Relaxed structures from a DFT study of these cases:
- an O vacancy near the interface of amorphous Al2O3 on amorphous InGaZnO4
- an O vacancy with added 2 H near the interface of amorphous Al2O3 on amorphous InGaZnO4

They can include metastable forms and reference structures, such as a clean host or a free molecule. Learned potentials proposed many of the starting structures, and made any amorphous part.

A periodic cell (Al52Ga20H2In20O157Zn20, charge +4), relaxed in r2SCAN:
271
Lattice="11 0 0 0 11 0 0 0 25.6374" pbc="T T T"
O 0.282 9.9 0.246
Ga 8.327 3.703 0.298
O 7.589 9.466 0.256
In 2.614 3.939 0.527
Zn 6.94 0.231 0.679
Zn 3.568 0.515 0.689
O 5.699 7.183 0.669
Ga 5.732 5.3 1.074
O 9.002 5.283 1.058
In 10.967 6.116 1.116
In 3.593 7.494 1.141
In 9.426 9.06 1.064
O 5.882 3.222 1.177
O 1.409 7.702 1.15
O 3.881 5.357 1.415
O 9.122 2.626 1.617
Zn 0.025 2.886 1.645
O 3.113 2.161 1.683
O 3.344 9.855 1.725
O 0.447 0.953 1.766
Zn 1.468 9.629 1.824
O 0.956 4.484 2.185
O 5.859 0.262 2.408
O 9.659 7.483 2.539
O 8.821 10.548 2.535
Ga 5.796 2.102 2.556
O 6.438 5.587 2.882
Zn 8.463 5.761 2.885
Ga 10.388 0.308 3.097
O 4.335 7.724 3.172
Ga 2.858 2.002 3.471
Zn 8.867 2.87 3.496
O 0.396 9.696 3.484
In 4.299 9.907 3.587
O 7.151 2.14 3.825
O 1.145 6.739 3.776
O 4.607 2.703 3.877
Zn 4.977 4.719 3.888
Ga 1.401 4.889 3.957
Ga 10.757 7.929 3.95
In 7.418 10.923 4.146
O 9.361 4.549 4.256
O 1.654 3.022 4.357
Zn 2.941 7.15 4.404
In 6.063 7.352 4.37
O 2.927 0.426 4.454
O 10.103 1.423 4.538
O 3.249 5.205 4.632
O 6.03 9.433 4.622
Zn 1.547 10.022 5
O 7.94 6.954 5.113
O 3.052 8.873 5.273
Ga 5.791 2.464 5.419
O 6.142 4.291 5.544
Zn 0.095 2.952 5.592
O 8.696 10.074 5.666
O 10.746 8.154 5.765
O 6.675 0.96 5.926
O 0.861 4.884 5.901
In 8.278 5.017 5.933
O 5.098 6.871 6.267
In 2.792 4.054 6.393
O 4.155 2.3 6.511
In 9.832 0.497 6.59
Zn 2.7 0.927 6.595
Zn 0.334 6.525 6.669
In 8.76 8.229 6.678
O 0.919 10.723 6.73
O 1.518 2.489 7.114
O 9.752 2.576 7.058
In 3.986 8.354 7.088
Zn 5.662 5.3 7.335
O 9.477 6.266 7.379
O 1.91 7.626 7.624
O 4.329 10.363 7.631
In 6.478 10.793 7.557
O 7.484 4.394 7.776
Ga 0.922 9.238 7.845
O 7.082 8.827 7.951
O 4.009 4.407 8.137
O 8.458 0.381 8.299
Ga 4.389 2.543 8.398
O 6.059 1.752 8.535
In 8.059 2.517 8.479
O 10.214 8.92 8.47
In 0.221 2.948 8.698
Zn 8.676 5.425 8.976
O 3.195 1.304 9.283
O 5.927 5.966 9.252
O 2.018 9.662 9.354
O 10.863 1.06 9.516
Ga 3.909 10.328 9.502
Zn 2.216 7.429 9.554
O 4.349 8.403 9.559
O 9.474 3.749 9.678
In 6.45 7.906 9.664
O 1.66 3.826 9.952
Ga 10.058 7.919 10.013
Zn 1.497 0.351 10.056
Ga 4.641 5.087 10.18
O 8.432 7.004 10.162
In 9.234 0.091 10.28
O 0.486 6.838 10.347
O 4.639 3.185 10.367
Zn 5.936 1.625 10.567
O 7.859 1.665 10.644
O 5.316 10.831 10.636
Ga 2.861 2.703 10.83
O 3.24 6.27 10.787
O 9.77 9.329 11.237
In 1.092 5.157 11.472
Ga 4.126 7.851 11.59
O 2.006 1.294 11.673
In 9.053 2.932 11.743
O 5.998 7.984 11.869
O 3.309 9.537 11.885
O 5.401 5.283 11.985
Zn 7.801 6.475 11.96
H 6.144 4.675 12.149
O 10.823 3.688 12.372
O 7.961 4.664 12.385
O 9.949 0.929 12.533
O 2.894 3.884 12.462
Zn 4.808 10.721 12.531
Ga 0.713 1.081 12.94
Ga 9.828 8.933 13.05
Zn 3.875 5.443 13.192
O 4.371 1.498 13.279
O 3.482 7.366 13.329
O 8.314 7.821 13.258
O 0.573 8.22 13.314
Ga 2.23 9.156 13.318
O 0.945 5.556 13.542
O 7.937 2.444 13.744
Ga 6.587 8.414 13.669
Ga 3.039 2.626 13.813
O 6.155 10.184 13.935
O 1.412 10.731 13.956
Al 0.203 4.046 14.111
Al 8.053 4.156 14.068
H 4.94 1.496 14.16
O 1.184 2.428 14.179
O 9.543 9.923 14.544
Al 0.725 6.941 14.553
In 9.068 0.975 14.654
O 9.605 4.211 14.908
O 7.369 5.518 14.982
O 3.106 9.235 15.01
O 4.171 5.685 15.203
O 5.751 7.62 15.195
Al 3.721 7.554 15.271
O 5.392 1.446 15.503
O 3.325 3.351 15.515
O 10.253 7.168 15.467
O 2.064 6.777 15.63
Al 6.156 10.912 15.596
Al 1.952 10.405 15.707
O 0.933 4.206 15.866
Al 5.812 5.779 15.865
Al 8.703 6.402 15.944
Al 2.564 5.038 15.991
Al 9.87 8.916 15.994
O 10.399 1.958 16.116
Al 1.173 2.411 16.115
O 7.813 0.205 16.189
O 2.219 1.033 16.264
O 8.261 8.151 16.319
O 0.469 9.621 16.385
Al 4.711 2.705 16.471
Al 9.604 3.5 16.688
O 5.731 4.143 16.713
O 5.547 9.712 16.74
Al 6.606 8.245 16.943
O 7.968 2.766 17.18
O 8.849 5.118 17.178
O 3.963 7.652 17.227
O 6.61 6.416 17.381
Al 7.222 4.325 17.649
O 2.734 10.159 17.604
Al 7.854 1.089 17.744
O 2.588 5.161 17.762
Al 4.21 9.296 17.823
O 4.211 2.034 17.993
O 1.44 2.573 18
Al 0.978 9.55 18.116
Al 2.607 1.048 18.162
Al 2.778 6.843 18.305
O 10.222 3.438 18.433
O 1.397 7.893 18.508
O 6.431 0.532 18.617
Al 1.225 4.309 18.632
O 10.224 9.067 18.608
O 9.331 0.782 18.691
O 6.829 8.536 18.703
O 0.894 0.22 18.822
Al 10.852 1.793 18.831
O 0.119 5.68 18.806
Al 9.449 5.008 19.231
Al 7.23 6.806 19.161
O 7.47 4.709 19.341
O 8.969 6.792 19.324
Al 10.721 7.388 19.264
Al 5.089 1.514 19.504
O 4.561 9.316 19.598
Al 9.478 10.277 19.667
Al 6.382 9.97 19.806
O 3.308 0.846 19.888
O 3.482 6.708 19.918
O 1.929 4.218 20.314
O 5.972 6.385 20.342
O 0.475 1.914 20.503
O 5.988 2.789 20.462
O 7.991 10.232 20.522
Al 1.02 0.168 20.744
Al 4.863 7.747 20.747
Al 6.161 4.614 20.808
O 2.075 9.706 20.812
O 5.55 0.339 20.874
O 9.816 4.662 20.939
O 0.146 7.42 20.979
Al 3.77 10.427 20.964
Al 2.984 5.466 21.065
O 10.461 10.385 21.081
O 6.222 8.782 21.425
Al 1.355 3.006 21.506
O 4.401 4.564 21.646
Al 6.608 1.647 21.83
Al 0.085 5.758 21.843
Al 1.681 8.141 21.774
O 3.639 8.238 22.007
Al 7.603 9.617 22.143
O 8.277 2.329 22.245
O 1.863 6.263 22.162
O 7.208 4.851 22.302
Al 8.884 4.18 22.395
O 1.048 0.43 22.54
O 2.729 2.441 22.516
O 0.497 3.991 22.647
O 3.885 10.907 22.77
Al 4.167 3.374 22.944
Al 10.626 10.225 22.878
O 6.993 0.098 23.01
O 9.076 9.065 22.982
O 5.626 2.39 23.143
O 9.791 5.926 23.083
Al 2.502 0.837 23.331
O 0.784 8.827 23.27
O 5.044 6.429 23.603
Al 6.601 5.753 23.715
Al 4.164 7.901 23.652
Al 9.292 7.45 23.765
Al 5.365 10.82 23.758
Al 8.73 1.704 23.862
O 10.029 0.518 24.182
O 9.354 3.516 24.193
O 7.598 7.157 24.214
Al 0.14 3.91 24.339
O 5.391 9.113 24.252
O 4.082 3.474 24.713
O 2.866 8.061 24.809
O 2.17 0.505 24.988
Al 5.742 2.646 25.027
Al 1.073 8.383 25.014
O 6.715 4.595 25.098
O 7.532 1.942 25.183
O 1.046 5.128 25.211
O 10.29 7.649 25.232
Al 6.574 8.212 25.218
O 5.221 0.799 25.256
O 0.617 2.559 25.362
Al 0.46 0.731 25.512

A periodic cell (Al52Ga20H2In20O157Zn20, charge +2), relaxed in r2SCAN:
271
Lattice="11 0 0 0 11 0 0 0 25.6374" pbc="T T T"
O 7.571 9.482 0.23
O 0.28 9.923 0.246
Ga 8.299 3.753 0.307
In 2.579 3.953 0.493
O 5.681 7.183 0.625
Zn 6.97 0.259 0.717
Zn 3.558 0.543 0.69
In 9.412 9.105 1.039
Ga 5.694 5.303 1.053
O 8.966 5.337 1.072
In 3.574 7.516 1.088
O 1.397 7.728 1.148
O 5.86 3.244 1.169
In 10.946 6.153 1.163
O 3.841 5.379 1.351
O 9.09 2.672 1.609
Zn 10.991 2.913 1.644
O 3.324 9.84 1.631
O 0.413 0.985 1.749
O 3.098 2.209 1.655
Zn 1.45 9.653 1.851
O 0.922 4.497 2.187
O 5.805 0.303 2.377
O 8.752 10.64 2.435
O 9.625 7.564 2.521
Ga 5.744 2.139 2.562
O 6.381 5.593 2.84
Zn 8.422 5.847 2.906
Ga 10.327 0.336 3.062
O 4.271 7.73 3.098
Ga 2.811 2.043 3.443
Zn 8.817 2.914 3.49
O 0.356 9.758 3.491
In 4.231 9.919 3.522
O 1.01 6.744 3.733
O 7.114 2.144 3.817
O 4.559 2.724 3.887
Zn 4.925 4.742 3.889
Ga 1.307 4.905 3.977
Ga 10.693 8.012 3.966
In 7.329 10.966 4.109
O 9.337 4.587 4.235
O 2.889 0.414 4.25
Zn 2.831 7.157 4.264
In 5.997 7.365 4.271
O 1.611 3.045 4.36
O 10.073 1.495 4.473
O 5.976 9.44 4.522
O 3.173 5.231 4.576
O 7.903 6.961 4.936
Zn 1.538 10.211 5.03
O 2.905 8.866 5.132
O 8.718 10.096 5.44
Ga 5.723 2.497 5.461
O 6.118 4.32 5.474
Zn 0.101 2.975 5.617
O 10.623 8.183 5.773
O 0.82 4.932 5.927
In 8.209 5.061 5.885
O 6.642 1.006 5.974
O 5.038 6.878 6.124
In 9.741 0.552 6.444
In 2.783 4.098 6.382
In 8.607 8.283 6.527
O 4.164 2.404 6.593
Zn 0.233 6.573 6.71
O 0.783 10.782 6.735
In 3.836 8.327 6.922
Zn 2.764 0.965 7.004
O 9.74 2.624 7.018
O 1.513 2.541 7.141
Zn 5.593 5.416 7.311
O 9.313 6.371 7.329
O 4.136 10.437 7.286
O 1.696 7.712 7.617
In 6.325 10.854 7.631
O 7.358 4.452 7.713
O 7.008 8.857 7.769
Ga 0.778 9.326 7.89
O 8.414 0.445 8.136
O 3.969 4.556 8.092
In 8.034 2.581 8.366
Ga 4.382 2.723 8.55
O 6.051 1.898 8.667
In 0.226 3.07 8.701
O 10.095 9.122 8.663
Zn 8.355 5.663 8.913
O 4.158 8.358 9.036
O 3.288 1.195 9.091
Ga 3.846 10.267 9.187
O 5.943 6.132 9.257
O 1.931 9.801 9.347
O 9.402 3.984 9.446
O 10.903 1.234 9.64
Zn 2.217 7.652 9.572
In 6.268 8.197 9.61
O 5.666 10.404 9.82
O 1.585 3.889 10.04
In 9.343 10.972 9.966
Zn 1.607 0.567 10.078
Ga 9.947 7.959 10.148
Ga 4.628 5.281 10.223
O 8.272 7.135 10.222
O 4.479 3.417 10.389
O 0.442 6.964 10.386
Zn 6.123 1.283 10.546
O 8.085 1.622 10.572
O 3.161 6.41 10.722
Ga 2.829 3.006 11.178
O 9.732 9.427 11.332
In 9.029 3.276 11.354
In 1.183 5.366 11.546
O 2.24 1.351 11.703
Zn 7.383 6.417 11.936
Ga 4.231 7.485 11.932
O 3.41 9.295 11.877
O 5.36 5.845 11.988
O 5.936 8.401 11.962
O 5.291 1.171 12.24
O 10.792 3.461 12.305
O 8.003 4.664 12.431
Zn 5.032 10.29 12.369
O 2.7 4.218 12.539
H 10.337 1.948 12.645
O 10.289 1 12.952
Ga 9.81 8.916 13.111
Ga 1.208 1.136 13.175
O 8.314 7.737 13.245
Zn 4.157 5.042 13.402
O 0.563 8.22 13.424
Ga 2.329 9.008 13.37
O 0.48 5.561 13.541
O 3.317 7.22 13.498
Ga 5.832 2.119 13.679
H 5.324 3.646 13.686
Ga 6.71 8.429 13.806
O 7.666 2.337 13.91
Al 0.167 3.915 14.045
O 1.635 10.63 14.01
Al 8.051 4.084 14.076
O 6.243 10.168 14.07
O 1.156 2.49 14.334
Al 0.628 6.888 14.623
O 9.533 9.932 14.602
In 9.268 1.058 14.892
O 9.578 3.743 14.858
O 7.448 5.464 15.023
O 3.179 9.123 15.124
O 5.779 7.563 15.246
O 4.188 5.619 15.337
Al 3.678 7.425 15.344
O 5.313 1.462 15.371
O 10.202 7.164 15.601
O 1.996 6.674 15.672
Al 6.156 10.921 15.666
Al 2.049 10.33 15.771
O 3.117 3.367 15.884
Al 5.86 5.705 15.889
Al 9.883 8.924 16.038
Al 1.469 2.466 16.116
O 0.722 4.223 16.066
Al 2.465 4.991 16.133
Al 8.621 6.459 16.095
O 7.803 0.267 16.233
O 2.308 0.945 16.34
O 8.225 8.241 16.345
O 0.508 9.586 16.407
O 10.596 1.836 16.452
Al 4.612 2.713 16.482
Al 9.909 3.541 16.697
O 5.813 4.049 16.714
O 5.532 9.723 16.797
Al 6.57 8.237 16.949
O 8.136 2.719 17.226
O 8.954 5.072 17.164
O 6.745 6.383 17.343
O 3.986 7.579 17.307
Al 7.341 4.216 17.619
O 2.748 10.076 17.677
Al 7.91 1.083 17.812
O 2.55 5.173 17.891
Al 4.22 9.236 17.875
O 4.321 1.895 17.984
O 1.568 2.546 18.08
Al 0.994 9.523 18.137
Al 2.653 1.001 18.193
Al 2.774 6.825 18.4
O 10.345 3.463 18.515
O 1.404 7.883 18.585
O 10.225 9.047 18.62
O 6.496 0.479 18.671
Al 10.915 1.744 18.683
Al 1.193 4.262 18.7
O 6.784 8.473 18.719
O 0.919 0.175 18.837
O 9.36 0.75 18.753
O 0.138 5.692 18.903
Al 9.48 4.993 19.25
Al 7.237 6.752 19.154
O 7.496 4.677 19.316
O 8.969 6.778 19.318
Al 10.721 7.382 19.302
Al 5.13 1.447 19.526
O 4.576 9.281 19.646
Al 9.494 10.255 19.694
Al 6.398 9.92 19.831
O 3.356 0.803 19.918
O 3.491 6.698 20.003
O 5.976 6.338 20.328
O 1.903 4.214 20.387
O 0.474 1.891 20.462
O 6.011 2.751 20.471
O 8.008 10.152 20.542
Al 0.999 0.173 20.744
Al 6.17 4.574 20.795
Al 4.883 7.709 20.787
O 2.049 9.707 20.841
O 5.588 0.293 20.914
O 9.791 4.671 20.972
O 0.117 7.427 21.029
Al 3.759 10.369 21.002
Al 2.975 5.439 21.116
O 10.46 10.364 21.112
Al 1.313 2.966 21.516
O 6.246 8.722 21.468
O 4.409 4.53 21.646
Al 6.623 1.617 21.843
Al 1.662 8.149 21.796
Al 0.082 5.748 21.858
O 3.643 8.3 22.007
O 1.86 6.275 22.196
Al 7.609 9.591 22.173
O 8.279 2.32 22.265
O 7.2 4.837 22.299
Al 8.874 4.168 22.412
O 1.026 0.455 22.549
O 2.714 2.433 22.517
O 0.474 3.973 22.663
O 3.879 10.914 22.791
Al 4.165 3.337 22.931
Al 10.623 10.235 22.899
O 7.011 0.083 23.036
O 9.084 9.065 23.017
O 5.622 2.354 23.145
O 9.801 5.915 23.121
Al 2.49 0.84 23.332
O 0.782 8.85 23.289
O 5.036 6.457 23.526
Al 4.159 7.928 23.641
Al 6.582 5.763 23.692
Al 9.292 7.444 23.781
Al 5.367 10.84 23.772
Al 8.716 1.709 23.889
O 10.019 0.532 24.203
O 9.325 3.529 24.213
O 7.586 7.162 24.195
O 5.377 9.129 24.255
Al 0.105 3.949 24.351
O 4.077 3.479 24.694
O 2.844 8.052 24.777
O 2.155 0.536 24.99
Al 5.728 2.641 25.031
Al 1.058 8.397 25.026
O 6.692 4.61 25.079
O 7.514 1.953 25.196
O 1.008 5.167 25.223
O 10.281 7.665 25.241
Al 6.568 8.224 25.203
O 5.212 0.812 25.265
O 0.605 2.593 25.36
Al 0.452 0.758 25.516

A periodic cell (Al52Ga20H2In20O157Zn20, charge +2), relaxed in r2SCAN:
271
Lattice="11 0 0 0 11 0 0 0 25.6374" pbc="T T T"
O 7.579 9.487 0.234
Ga 8.301 3.76 0.313
O 0.285 9.927 0.252
In 2.587 3.959 0.493
O 5.705 7.191 0.649
Zn 6.955 0.261 0.687
Zn 3.555 0.55 0.683
Ga 5.702 5.31 1.074
O 8.974 5.339 1.092
In 3.584 7.521 1.082
O 1.401 7.728 1.145
In 9.417 9.098 1.057
O 5.869 3.245 1.177
In 10.953 6.156 1.171
O 3.849 5.39 1.339
O 3.097 2.216 1.65
O 9.086 2.675 1.619
Zn 10.99 2.91 1.64
O 3.344 9.83 1.61
O 0.421 0.987 1.752
Zn 1.467 9.649 1.851
O 0.925 4.488 2.204
O 5.835 0.302 2.369
O 8.792 10.618 2.47
Ga 5.791 2.136 2.574
O 9.639 7.558 2.555
O 6.398 5.58 2.875
Zn 8.447 5.828 2.938
Ga 10.364 0.329 3.083
O 4.289 7.72 3.103
Ga 2.84 2.041 3.441
Zn 8.84 2.904 3.508
O 0.394 9.752 3.511
In 4.275 9.902 3.496
O 7.143 2.124 3.845
O 1.035 6.744 3.752
O 4.59 2.713 3.893
Zn 4.971 4.72 3.949
Ga 1.337 4.899 3.981
Ga 10.719 8.014 3.995
In 7.363 10.935 4.122
O 2.922 0.389 4.193
O 9.332 4.574 4.275
Zn 2.855 7.162 4.279
In 6.019 7.344 4.301
O 1.66 3.031 4.406
O 10.106 1.493 4.491
O 6.013 9.409 4.496
O 3.203 5.23 4.578
O 7.913 6.938 5.028
Zn 1.6 10.217 5.029
O 2.955 8.862 5.166
Ga 5.728 2.441 5.482
O 8.748 10.072 5.478
O 6.135 4.265 5.554
Zn 0.106 2.984 5.657
O 10.658 8.174 5.812
O 0.837 4.911 5.913
O 6.598 0.917 5.956
In 8.232 5.03 5.953
O 5.074 6.858 6.166
In 2.798 4.056 6.354
In 9.754 0.555 6.459
O 4.139 2.33 6.586
In 8.639 8.269 6.598
Zn 0.262 6.538 6.713
O 0.832 10.78 6.744
In 3.867 8.299 6.963
Zn 2.728 0.926 7.085
O 9.753 2.613 7.059
O 1.516 2.553 7.216
Zn 5.62 5.382 7.365
O 9.38 6.337 7.393
O 4.149 10.396 7.367
O 1.74 7.664 7.614
In 6.325 10.854 7.681
O 7.424 4.432 7.805
Ga 0.788 9.268 7.835
O 7.029 8.862 7.856
O 8.422 0.433 8.141
O 3.957 4.514 8.063
In 8.087 2.562 8.491
Ga 4.381 2.699 8.517
O 6.06 1.882 8.639
O 10.085 9.088 8.594
In 0.273 3.04 8.793
Zn 8.54 5.52 9.002
O 3.273 1.185 9.146
O 4.15 8.312 9.125
O 5.878 6.104 9.272
O 1.911 9.749 9.329
Ga 3.837 10.232 9.257
O 9.492 3.844 9.628
Zn 2.236 7.596 9.573
O 10.87 1.214 9.727
In 6.284 8.135 9.658
O 5.614 10.429 9.939
In 9.306 10.921 9.976
Zn 1.565 0.475 10.091
Ga 9.913 7.917 10.06
O 1.706 3.819 10.193
O 8.279 7.039 10.224
Ga 4.636 5.237 10.28
O 0.419 6.933 10.276
O 4.532 3.371 10.357
Zn 6.066 1.382 10.558
O 8.039 1.53 10.592
O 3.09 6.303 10.826
Ga 2.938 2.843 11.214
O 9.718 9.347 11.279
In 1.048 5.369 11.474
In 9.272 2.849 11.616
O 2.169 1.258 11.717
O 3.4 9.318 11.848
Zn 7.44 6.202 11.924
Ga 4.218 7.523 11.905
O 5.92 8.409 11.91
O 5.347 5.853 12.002
O 5.337 1.253 12.31
O 10.849 3.881 12.314
O 7.983 4.414 12.33
Zn 5.099 10.332 12.259
O 10.108 1.115 12.783
O 3.45 3.483 12.896
Ga 9.795 8.819 13.047
Ga 0.937 1.179 13.067
O 8.29 7.647 13.194
H 7.18 1.704 13.314
O 0.589 8.155 13.298
Ga 2.28 9.123 13.308
Zn 3.983 5.254 13.411
O 3.367 7.232 13.508
Ga 4.876 2.465 13.592
O 1.118 5.471 13.631
Ga 6.693 8.402 13.732
O 7.809 2.186 13.876
H 5.822 3.735 13.907
Al 7.9 4.012 14.02
O 6.258 10.158 13.975
O 1.462 10.675 13.965
Al 0.18 4.001 14.091
O 1.073 2.5 14.282
O 9.529 9.84 14.533
Al 0.772 6.898 14.563
In 9.363 0.952 14.809
O 9.508 3.878 14.796
O 7.385 5.46 14.962
O 3.133 9.197 15.036
O 5.77 7.59 15.211
O 5.141 1.524 15.26
O 4.146 5.665 15.366
O 10.235 7.103 15.404
Al 3.69 7.51 15.361
Al 6.108 0.003 15.523
Al 1.981 10.374 15.713
O 2.012 6.792 15.767
O 3.079 3.398 15.859
Al 5.828 5.719 15.883
Al 8.661 6.395 15.925
O 0.685 4.26 16.026
Al 9.901 8.844 15.96
O 7.758 0.318 16.136
Al 1.42 2.492 16.065
Al 2.444 5.044 16.113
O 2.248 0.971 16.308
O 8.267 8.15 16.301
O 10.546 1.867 16.373
O 0.478 9.57 16.378
Al 4.57 2.746 16.489
Al 9.824 3.548 16.65
O 5.771 4.067 16.725
O 5.538 9.778 16.704
Al 6.586 8.264 16.887
O 8.914 5.11 17.121
O 8.094 2.758 17.18
O 6.658 6.401 17.345
O 3.991 7.657 17.282
Al 7.307 4.261 17.607
O 2.733 10.107 17.639
Al 7.887 1.101 17.734
Al 4.241 9.315 17.829
O 2.528 5.203 17.873
O 4.285 1.903 17.968
O 1.525 2.573 18.045
Al 0.977 9.537 18.116
Al 2.614 1.02 18.166
Al 2.769 6.871 18.354
O 10.299 3.483 18.475
O 6.483 0.518 18.636
O 1.389 7.905 18.577
O 10.219 9.066 18.622
O 9.338 0.771 18.695
Al 10.888 1.778 18.684
Al 1.168 4.292 18.675
O 6.795 8.532 18.659
O 0.898 0.198 18.813
O 0.106 5.712 18.879
Al 7.219 6.799 19.11
Al 9.452 5.015 19.245
O 7.493 4.689 19.305
O 8.947 6.801 19.327
Al 10.701 7.404 19.3
Al 5.116 1.479 19.507
O 4.575 9.323 19.61
Al 9.485 10.289 19.668
Al 6.397 9.96 19.796
O 3.323 0.833 19.903
O 3.487 6.725 19.961
O 5.975 6.372 20.302
O 0.462 1.915 20.447
O 1.889 4.236 20.362
O 5.996 2.78 20.458
O 8 10.198 20.522
Al 1.001 0.193 20.724
Al 4.873 7.74 20.748
Al 6.17 4.609 20.778
O 2.051 9.723 20.83
O 5.573 0.325 20.886
O 9.792 4.681 20.963
O 0.111 7.442 21.023
Al 3.757 10.405 20.975
Al 2.97 5.465 21.078
O 10.453 10.395 21.09
O 6.24 8.752 21.428
Al 1.312 2.988 21.501
O 4.403 4.564 21.63
Al 6.612 1.643 21.831
Al 0.079 5.763 21.848
Al 1.661 8.164 21.782
O 3.646 8.296 21.994
Al 7.603 9.611 22.145
O 1.86 6.289 22.174
O 8.274 2.338 22.259
O 7.196 4.859 22.292
Al 8.87 4.187 22.405
O 1.028 0.475 22.53
O 2.716 2.455 22.503
O 0.476 3.987 22.658
O 3.877 10.926 22.773
Al 4.164 3.369 22.921
Al 10.62 10.252 22.878
O 6.994 0.096 23.014
O 9.076 9.079 22.994
O 5.622 2.387 23.135
O 9.799 5.931 23.112
Al 2.49 0.859 23.318
O 0.777 8.865 23.28
O 5.034 6.456 23.561
Al 4.156 7.928 23.631
Al 6.585 5.769 23.699
Al 9.292 7.463 23.771
Al 5.359 10.84 23.759
Al 8.72 1.726 23.882
O 10.02 0.541 24.191
O 9.325 3.543 24.211
O 7.589 7.171 24.194
Al 0.107 3.953 24.347
O 5.377 9.13 24.25
O 4.077 3.49 24.689
O 2.841 8.057 24.769
O 2.155 0.546 24.976
Al 5.728 2.655 25.025
Al 1.056 8.407 25.02
O 6.7 4.616 25.088
O 5.208 0.82 25.249
O 7.516 1.958 25.189
O 1.007 5.165 25.232
O 10.278 7.674 25.24
Al 6.571 8.229 25.205
O 0.596 2.593 25.358
Al 0.453 0.759 25.513
